Relaxed point defects in Na2Li8O5 (C2/m)

Each is one defect in a periodic cell, named by the atoms that it adds and removes. Nearby atoms may have rearranged, and its site needn't be the most stable one. Unless it was free, the lattice is the bulk crystal's, which may come from another functional.

Mg in place of one Li atom (Li47MgNa12O30, charge +1), loosely relaxed in r2SCAN:
90
Lattice="-1.1266 0 9.5505 8.7406 -5.1175 -0.9347 8.7406 5.1175 -0.9347" pbc="T T T"
Li 13.882 -1.667 -1.317
Li 15.708 -0.143 -1.236
Li 13.974 1.708 -1.235
O 8.936 -1.676 -0.672
Li 5.141 -0.045 -0.384
O 12.159 -1.726 -0.288
Li 6.97 -1.567 -0.295
Li 6.724 1.702 -0.293
O 12.145 1.704 -0.283
O 0.194 -0.034 0.255
Na 8.737 0.235 0.305
Na 8.735 3.176 0.302
Na 8.628 -3.415 0.533
O 3.416 0.017 0.645
Li 10.394 -1.662 0.686
Li 12.068 -0.123 0.86
Li 14.873 -0.002 0.918
O 6.513 -0.006 0.976
Li 10.819 1.706 1.044
O 6.514 3.414 0.974
O 6.5 -3.411 1.11
Li 13.591 -1.844 1.056
Li 13.535 1.704 1.173
Li 1.654 -0.047 1.615
Li 3.19 1.705 1.709
Li 3.328 -1.585 1.796
O 10.367 -3.416 1.943
Li 6.129 -1.705 1.855
O 10.376 0.032 1.893
O 10.376 3.379 1.889
Li 4.848 0.138 1.988
Li 6.519 1.705 2.141
O 13.528 0.007 2.269
Na 8.128 -0.215 2.532
Na 8.132 3.62 2.527
Na 8.15 -3.414 2.803
Li 10.077 -1.566 3.135
Li 9.86 1.702 3.11
O 4.786 -1.716 3.205
Li 11.748 0.135 3.227
O 4.681 1.705 3.198
Li 13.409 -1.531 3.472
O 7.906 1.704 3.492
Li 13.449 1.71 3.54
Li 15.205 -0.084 3.568
O 8.4 -1.67 4.102
Li 1.333 -0.134 4.059
Li 3.002 -1.836 4.164
Mg 3.01 1.702 4.235
Li 4.669 -0.177 4.404
O 11.623 -1.78 4.45
Li 6.469 -1.626 4.512
Li 6.17 1.706 4.489
O 11.615 1.706 4.475
O -0.344 -0.041 5.031
Na 8.215 0.259 5.071
Na 8.213 3.151 5.069
Na 8.117 -3.416 5.307
O 2.882 0.067 5.382
Li 9.844 -1.686 5.496
Li 11.535 -0.146 5.643
Li 14.366 0.002 5.725
O 5.994 -0.027 5.754
Li 10.317 1.705 5.835
O 5.996 3.437 5.752
O 5.977 -3.409 5.872
Li 13.098 -1.845 5.859
Li 12.991 1.703 5.938
Li 1.109 -0.023 6.422
Li 2.793 -1.566 6.577
O 9.861 0.018 6.635
O 9.859 3.393 6.631
O 9.794 -3.41 6.732
Li 5.62 -1.707 6.664
Li 4.35 0.14 6.79
Li 2.672 1.71 6.753
Li 6.014 1.701 6.946
O 12.974 -0.021 7.023
Na 7.672 -0.216 7.304
Na 7.669 3.619 7.304
Na 7.578 -3.41 7.579
Li 9.584 -1.764 7.926
Li 9.359 1.699 7.908
O 4.23 -1.691 7.96
Li 11.173 0.052 8.027
O 4.172 1.705 7.954
O 7.397 1.704 8.282
Li 0.842 0.057 8.853
Li 2.427 -1.76 8.96
Li 2.47 1.702 9.008

Mg in place of one Li atom (Li47MgNa12O30, charge -1), relaxed in r2SCAN:
90
Lattice="-1.1266 0 9.5505 8.7406 -5.1175 -0.9347 8.7406 5.1175 -0.9347" pbc="T T T"
Li 13.957 -1.729 -1.301
Li 15.535 0.127 -1.267
Li 13.854 1.701 -1.328
O 8.96 1.704 -0.566
Li 5.213 0 -0.354
Li 6.799 -1.844 -0.316
O 12.163 1.698 -0.252
O 12.166 -1.666 -0.249
Li 6.982 1.7 -0.187
Na 8.822 -3.428 0.036
Na 8.657 -0.254 0.386
Na 8.653 3.659 0.382
O 3.43 -0.056 0.686
Li 10.303 1.704 0.782
O 6.537 -3.418 0.898
Li 12.009 0.17 0.929
Li 10.767 -1.672 1.025
O 6.459 0.059 1.036
O 6.454 3.327 1.029
Li 13.535 -1.533 1.096
Li 15.195 -0.046 1.15
Li 13.687 1.697 1.066
O 10.431 -3.424 1.643
Li 3.355 1.697 1.74
Li 5.897 1.694 1.818
Li 3.274 -1.894 1.867
Li 4.797 -0.189 2.044
Li 2.029 -0.054 1.953
O 10.329 -0.004 1.959
O 10.328 3.402 1.956
Li 6.463 -1.674 2.105
O 13.429 0.026 2.24
Na 8.272 -3.413 2.325
O 16.503 -0.113 2.465
Na 8.027 0.347 2.598
Na 8.02 3.049 2.592
O 4.698 -1.749 3.181
Li 9.662 -1.434 3.163
O 4.637 1.693 3.249
Li 11.767 -0.089 3.313
Li 10.176 1.701 3.252
O 7.785 -1.606 3.429
Li 13.449 -1.765 3.508
Li 14.919 0.094 3.484
Li 13.258 1.703 3.453
Li 0.887 -0.284 4.065
O 8.444 1.705 4.243
Li 3.025 -1.62 4.253
Mg 2.688 1.682 4.345
Li 6.19 -1.817 4.437
Li 4.723 0.037 4.46
O 11.614 1.701 4.526
O 11.768 -1.693 4.55
Na 8.168 -3.425 4.689
Li 6.56 1.701 4.724
Na 8.194 -0.298 5.149
Na 8.19 3.708 5.126
O 3.061 -0.027 5.506
Li 9.828 1.708 5.567
O 5.993 -3.42 5.678
Li 11.507 0.113 5.704
Li 10.247 -1.821 5.78
O 6.036 0.056 5.849
Li 13.147 1.697 5.834
O 6.024 3.342 5.835
Li 13.122 -1.536 5.882
Li 14.757 -0.02 5.976
Li 2.778 -1.824 6.64
O 9.864 -0.038 6.726
Li 1.51 0.1 6.699
Li 5.548 1.701 6.694
O 9.866 3.432 6.722
Li 4.397 -0.176 6.842
Li 2.922 1.692 6.812
O 9.988 -3.417 6.887
Li 6.017 -1.706 6.924
O 12.955 0.021 7.035
Na 7.785 -3.419 7.051
O 16.153 -0.021 7.381
Na 7.672 0.22 7.407
Na 7.675 3.179 7.391
O 4.22 -1.744 7.979
Li 9.459 -1.7 7.953
Li 9.644 1.697 8.006
Li 11.215 -0.064 8.083
O 4.3 1.693 8.076
O 7.418 -1.703 8.33
Li 0.715 -0.027 8.875
Li 2.472 -1.658 9.019
Li 2.503 1.696 9.104

Mg in place of one Li atom (Li47MgNa12O30, atomic moments summing to 0.4 μB), relaxed in r2SCAN:
90
Lattice="-1.1266 0 9.5505 8.7406 -5.1175 -0.9347 8.7406 5.1175 -0.9347" pbc="T T T"
Li 13.946 -1.747 -1.311
Li 13.87 1.7 -1.318
Li 15.522 0.09 -1.223
O 8.958 1.697 -0.565
Li 5.205 0.024 -0.375
Li 6.783 -1.811 -0.282
O 12.14 -1.687 -0.288
O 12.173 1.698 -0.258
Li 6.985 1.695 -0.187
Na 8.804 -3.43 0.074
Na 8.67 -0.243 0.395
Na 8.665 3.637 0.39
O 3.401 -0.035 0.644
Li 10.315 1.699 0.776
O 6.564 -3.419 0.931
Li 12.021 0.181 0.934
Li 10.763 -1.67 1.015
O 6.471 0.045 1.041
O 6.471 3.349 1.038
Li 13.541 -1.525 1.058
Li 13.707 1.697 1.064
Li 15.239 -0.035 1.217
O 10.452 -3.425 1.677
Li 3.362 1.697 1.674
Li 5.946 1.698 1.842
Li 3.282 -1.903 1.868
Li 2.024 -0.056 1.944
Li 4.8 -0.196 1.995
O 10.351 -0.005 1.957
O 10.35 3.4 1.952
Li 6.498 -1.685 2.157
O 13.471 0.02 2.254
Na 8.301 -3.416 2.364
O 16.617 -0.077 2.577
Na 8.065 0.302 2.614
Na 8.066 3.093 2.609
O 4.731 -1.739 3.19
Li 9.782 -1.438 3.21
O 4.661 1.7 3.237
Li 10.168 1.699 3.236
Li 11.776 -0.047 3.305
Li 13.473 -1.686 3.469
O 7.881 -1.641 3.522
Li 14.969 0.137 3.536
Li 13.291 1.702 3.461
Li 1.038 -0.274 4.129
Li 3.032 -1.668 4.238
Mg 2.835 1.699 4.246
O 8.414 1.702 4.228
Li 4.733 -0.033 4.406
Li 6.23 -1.854 4.477
O 11.677 -1.711 4.482
O 11.618 1.699 4.516
Li 6.496 1.7 4.678
Na 8.297 -3.424 4.814
Na 8.147 -0.258 5.169
Na 8.148 3.667 5.164
O 2.942 -0.007 5.417
Li 9.792 1.702 5.551
O 6.012 -3.418 5.702
Li 11.498 0.169 5.721
Li 10.244 -1.739 5.804
O 5.986 0.045 5.834
Li 13.166 1.698 5.841
O 5.986 3.352 5.831
Li 13.068 -1.548 5.855
Li 14.728 -0.039 6.012
O 9.9 -3.42 6.716
Li 2.76 -1.888 6.654
Li 1.507 0.019 6.735
O 9.841 -0.03 6.709
Li 2.856 1.7 6.714
Li 5.518 1.699 6.679
O 9.842 3.427 6.706
Li 4.328 -0.169 6.794
Li 5.984 -1.683 6.952
O 12.942 0.014 7.03
Na 7.728 -3.416 7.113
O 16.157 -0.038 7.405
Na 7.63 0.23 7.406
Na 7.631 3.153 7.4
O 4.203 -1.735 7.965
Li 9.405 -1.637 7.959
O 4.232 1.698 8.025
Li 9.628 1.694 8.004
Li 11.209 -0.058 8.082
O 7.418 -1.691 8.351
Li 0.663 -0.085 8.886
Li 2.466 -1.662 9.015
Li 2.424 1.697 8.998
